Relaxed crystal structures

Cu2ZnGeTe4 (I-42m), no spin, relaxed in HSE06:
{"group": "I-42m", "cell": {"a": 6.043, "c": 12.042}, "sites": [["Zn", "2a", 0, 0, 0], ["Ge", "2b", 0, 0, 0.5], ["Cu", "4d", 0, 0.5, 0.25], ["Te", "8i", 0.2544, 0.2544, 0.1305]]}

Cu2ZnGeTe4 (I-4), no spin, relaxed in HSE06:
{"group": "I-4", "cell": {"a": 6.057, "c": 12.005}, "sites": [["Cu", "2a", 0, 0, 0], ["Cu", "2c", 0, 0.5, 0.25], ["Zn", "2b", 0, 0, 0.5], ["Ge", "2d", 0, 0.5, 0.75], ["Te", "8g", 0.2543, 0.2557, 0.3753]]}
